Relaxed structures: Cmce LaOS(111) on Fm-3m AgBr(100)

2 cells of LaOS(111) on 7 of AgBr(100), with [11-2] along [01-3]; the film is strained by +2.4% and −2.9% in the plane and +0.4% along its normal. The learned potential PET-MAD placed the film on the substrate, for up to three pairs of terminations. DFT then relaxed up to 6 Å on each side of the interface, with the rest of the substrate held and the rest of the film rigid, and the same atoms of each slab alone.

The interface (56 Ag, 56 Br, 40 La, 40 O and 40 S atoms), relaxed in r2SCAN+rVV10:
232
Lattice="4.0586 8.1172 0 -12.1758 4.0586 0 0 0 56" pbc="T T F"
Br -0.004 0.018 7.102
Br -8.121 4.076 7.102
Br -4.062 4.076 7.102
Br -0.004 4.076 7.102
Br -8.121 8.135 7.102
Br -4.062 8.135 7.102
Br -0.004 8.135 7.102
Ag -6.089 2.046 7.4
Ag -2.031 2.046 7.4
Ag -10.148 6.104 7.4
Ag -6.089 6.104 7.4
Ag -2.031 6.104 7.4
Ag 2.028 6.104 7.4
Ag -6.089 10.163 7.4
Ag 0.006 0.01 9.96
Ag -8.111 4.068 9.96
Ag -4.052 4.068 9.96
Ag 0.006 4.068 9.96
Ag -8.111 8.127 9.96
Ag -4.052 8.127 9.96
Ag 0.006 8.127 9.96
Br -6.082 2.041 10.175
Br -2.023 2.041 10.175
Br -10.14 6.1 10.175
Br -6.082 6.1 10.175
Br -2.023 6.1 10.175
Br 2.035 6.1 10.175
Br -6.082 10.158 10.175
Br 0 0 12.992
Ag -6.088 2.029 12.992
Ag -2.029 2.029 12.992
Br -8.117 4.059 12.992
Br -4.059 4.059 12.992
Br 0 4.059 12.992
Ag -10.147 6.088 12.992
Ag -6.088 6.088 12.992
Ag -2.029 6.088 12.992
Ag 2.029 6.088 12.992
Br -8.117 8.117 12.992
Br -4.059 8.117 12.992
Br 0 8.117 12.992
Ag -6.088 10.146 12.992
Ag 0 0 15.862
Br -6.088 2.029 15.862
Br -2.029 2.029 15.862
Ag -8.117 4.059 15.862
Ag -4.059 4.059 15.862
Ag 0 4.059 15.862
Br -10.147 6.088 15.862
Br -6.088 6.088 15.862
Br -2.029 6.088 15.862
Br 2.029 6.088 15.862
Ag -8.117 8.117 15.862
Ag -4.059 8.117 15.862
Ag 0 8.117 15.862
Br -6.088 10.146 15.862
Br 0 0 18.732
Ag -6.088 2.029 18.732
Ag -2.029 2.029 18.732
Br -8.117 4.059 18.732
Br -4.059 4.059 18.732
Br 0 4.059 18.732
Ag -10.147 6.088 18.732
Ag -6.088 6.088 18.732
Ag -2.029 6.088 18.732
Ag 2.029 6.088 18.732
Br -8.117 8.117 18.732
Br -4.059 8.117 18.732
Br 0 8.117 18.732
Ag -6.088 10.146 18.732
Ag 0 0 21.602
Br -6.088 2.029 21.602
Br -2.029 2.029 21.602
Ag -8.117 4.059 21.602
Ag -4.059 4.059 21.602
Ag 0 4.059 21.602
Br -10.147 6.088 21.602
Br -6.088 6.088 21.602
Br -2.029 6.088 21.602
Br 2.029 6.088 21.602
Ag -8.117 8.117 21.602
Ag -4.059 8.117 21.602
Ag 0 8.117 21.602
Br -6.088 10.146 21.602
Br -0.153 0.053 24.395
Br -4.155 3.984 24.448
Br -4.052 7.936 24.419
Br -0.046 8.166 24.37
Ag -5.98 10.026 24.422
Ag -1.963 2.195 24.454
Br -8.185 3.998 24.494
Br 0.109 4.136 24.459
Ag -1.991 5.984 24.466
Ag -10.088 6.125 24.546
Ag 2.03 6.1 24.503
Ag -6.222 6.086 24.594
Br -8.096 8.194 24.592
Ag -2.204 10.071 24.558
Ag 0.81 8.969 26.739
Ag -7.455 11.082 26.692
Ag -4.128 5.379 26.796
Br -10.583 5.511 27.312
Br -1.874 6.726 27.267
Br -1.779 2.986 27.37
Br -5.449 9.509 27.434
Br -5.587 2.299 27.517
Br -6.629 5.857 27.62
Br 2.031 6.646 27.652
Ag -7.971 2.909 29.088
Ag -0.098 4.875 29.107
Ag -3.945 3.742 29.208
Ag -7.928 9.951 29.246
La -0.985 1.36 29.896
La -9.208 6.504 29.871
La -5.141 7.461 29.9
La -1.135 8.426 29.908
O 0.691 2.958 30.226
S -10.552 3.788 30.165
S -2.438 5.649 30.159
O -3.288 1.644 30.271
O -7.417 7.952 30.262
O -3.379 8.889 30.274
S -7.463 4.298 31.141
S -5.416 4.704 31.205
S 0.657 6.323 31.229
S 2.696 6.756 31.297
O -1.158 1.9 32.194
S -2.326 5.198 32.216
O -9.357 6.95 32.174
O -5.276 7.969 32.218
O -1.259 8.977 32.188
S -6.355 11.311 32.18
La -3.521 2.416 32.509
La 0.531 3.51 32.534
La -3.545 9.568 32.528
La -7.607 8.549 32.571
La -8.876 5.273 33.874
La -4.807 6.303 33.861
La -0.761 7.304 33.878
La 3.324 8.351 33.863
S -6.088 3.565 34.201
S 2.033 5.613 34.215
O -11.144 5.879 34.244
O -7.161 6.884 34.197
O -3.045 7.901 34.24
O 0.968 8.92 34.184
S -3.022 4.118 35.24
S -0.937 4.463 35.195
S -7.081 10.206 35.24
S -4.995 10.551 35.195
O -0.903 0.688 36.195
S -5.93 2.97 36.21
S 2.187 4.999 36.21
O -8.963 5.75 36.24
O -4.961 6.776 36.195
O -0.846 7.78 36.24
La -3.196 1.269 36.56
La 0.849 2.27 36.58
La -7.255 7.357 36.56
La -3.21 8.358 36.58
La -8.484 4.088 37.865
La -4.44 5.091 37.885
La -0.367 6.118 37.865
La -8.499 11.179 37.885
S -1.708 3.392 38.23
O -10.848 4.667 38.206
O -6.731 5.672 38.249
O -2.731 6.697 38.206
O 1.387 7.701 38.249
S -5.767 9.48 38.23
S -4.62 2.24 39.203
S 1.411 3.925 39.248
S -8.679 8.328 39.203
S -2.647 10.013 39.248
S -1.497 2.776 40.218
O -8.645 4.553 40.204
O -4.529 5.557 40.248
O -0.528 6.582 40.204
O 3.588 7.586 40.248
S -5.555 8.864 40.218
La -10.938 5.134 40.568
La -6.893 6.135 40.589
La -2.821 7.163 40.568
La 1.224 8.165 40.589
La -8.123 2.868 41.893
La -4.051 3.895 41.873
La -0.006 4.897 41.893
La -8.109 9.983 41.873
O -6.415 4.474 42.214
O 1.703 6.503 42.214
S -9.45 7.257 42.238
S -1.333 9.287 42.238
O -2.297 5.478 42.258
O -6.356 11.566 42.258
S -0.187 2.047 43.211
S -4.245 8.135 43.211
S -2.272 1.702 43.257
S -6.331 7.79 43.257
O -4.235 4.407 44.196
S -9.292 6.65 44.234
S -1.175 8.679 44.234
O -8.294 10.495 44.196
O -8.216 3.334 44.258
O -0.098 5.363 44.258
La -6.529 4.972 44.534
La 1.588 7.002 44.534
La -10.55 3.928 44.551
La -2.433 5.957 44.551
La -3.763 2.686 45.878
La -7.821 8.774 45.878
La 0.334 3.696 45.962
La -3.725 9.784 45.962
O -1.988 4.226 46.132
O -6.046 10.314 46.132
O -6.041 3.261 46.162
O 2.076 5.29 46.162
S -0.736 0.597 46.803
S -4.795 6.684 46.803
S -9.924 5.625 47.147
S -7.869 6.067 47.11
S -1.807 7.654 47.147
S 0.248 8.097 47.11
O -3.949 3.496 48.077
O 0.05 4.691 48.117
O -8.008 9.584 48.077
O -4.009 10.779 48.117
La -6.165 4.029 48.299
La -2.248 4.992 48.289
La 1.952 6.058 48.299
La -6.306 11.079 48.289
S -0.702 0.58 48.898
S -4.761 6.668 48.898

The strained slab of Cmce LaOS(111) alone (40 La, 40 O and 40 S atoms), relaxed in r2SCAN+rVV10:
120
Lattice="4.0586 8.1172 0 -12.1758 4.0586 0 0 0 33.6" pbc="T T F"
S -10.647 3.589 7.087
S -2.529 5.618 7.088
La -0.972 1.206 7.705
La -9.23 6.223 7.696
La -5.03 7.293 7.705
La -1.113 8.252 7.696
O -3.274 1.487 7.87
O 0.734 2.699 7.914
O -7.333 7.574 7.87
O -3.325 8.787 7.914
S -7.536 4.18 8.912
S -5.483 4.635 8.893
S 0.581 6.21 8.912
S 2.634 6.664 8.893
S -10.622 3.587 9.196
S -2.505 5.616 9.197
O -9.344 6.98 9.837
O -1.227 9.009 9.837
O -1.236 1.965 9.861
O -5.295 8.053 9.861
La -3.552 2.484 10.041
La -7.611 8.572 10.04
La 0.552 3.486 10.125
La -3.506 9.574 10.124
La -8.857 5.273 11.476
La -4.846 6.322 11.458
La -0.739 7.302 11.476
La 3.271 8.352 11.458
S -6.092 3.592 11.79
S 2.025 5.622 11.79
O -11.155 5.842 11.828
O -7.173 6.917 11.766
O -3.037 7.871 11.828
O 0.944 8.946 11.766
S -3.035 4.139 12.81
S -0.949 4.484 12.765
S -7.093 10.227 12.81
S -5.008 10.572 12.765
O -0.915 0.709 13.766
S -5.943 2.991 13.78
S 2.174 5.02 13.78
O -8.975 5.771 13.81
O -4.974 6.797 13.766
O -0.858 7.801 13.81
La -3.209 1.29 14.13
La -7.267 7.378 14.13
La 0.836 2.291 14.151
La -3.222 8.379 14.151
La -8.497 4.109 15.435
La -0.38 6.139 15.435
La -4.452 5.112 15.455
La -8.511 11.2 15.455
S -1.72 3.413 15.8
O -10.861 4.689 15.776
O -6.743 5.693 15.819
O -2.744 6.718 15.776
O 1.374 7.722 15.819
S -5.779 9.501 15.8
S -4.633 2.262 16.773
S 1.399 3.946 16.819
S -8.691 8.349 16.773
S -2.66 10.034 16.819
S -1.509 2.797 17.789
O -8.657 4.574 17.774
O -4.542 5.578 17.818
O -0.54 6.604 17.774
O 3.576 7.607 17.818
S -5.568 8.885 17.789
La -10.951 5.155 18.139
La -2.833 7.184 18.139
La -6.906 6.156 18.159
La 1.211 8.186 18.159
La -4.063 3.916 19.443
La -8.122 10.004 19.443
La -8.136 2.889 19.463
La -0.019 4.918 19.463
O -6.427 4.495 19.784
O -2.31 5.499 19.828
O 1.69 6.524 19.784
S -9.463 7.278 19.808
S -1.345 9.308 19.808
O -6.368 11.587 19.828
S -2.285 1.723 20.827
S -0.199 2.068 20.782
S -6.343 7.811 20.827
S -4.258 8.156 20.782
O -8.228 3.355 21.828
O -4.247 4.428 21.767
O -0.111 5.385 21.828
S -9.305 6.671 21.804
S -1.188 8.7 21.804
O -8.306 10.516 21.767
La -10.562 3.949 22.121
La -6.541 4.994 22.104
La -2.445 5.978 22.121
La 1.576 7.023 22.104
La -3.775 2.707 23.448
La -7.834 8.795 23.448
La 0.321 3.717 23.532
La -3.737 9.805 23.532
O -6.054 3.282 23.732
O -2 4.247 23.702
O 2.064 5.311 23.732
O -6.059 10.335 23.702
S -0.749 0.618 24.373
S -4.807 6.706 24.373
S -9.937 5.646 24.717
S -7.882 6.088 24.68
S -1.819 7.675 24.717
S 0.236 8.118 24.68
O -3.962 3.517 25.648
O -8.02 9.605 25.648
O 0.037 4.713 25.687
O -4.021 10.8 25.687
La -6.178 4.05 25.869
La -2.26 5.013 25.859
La 1.94 6.079 25.869
La -6.319 11.101 25.859
S -0.715 0.601 26.468
S -4.773 6.689 26.468
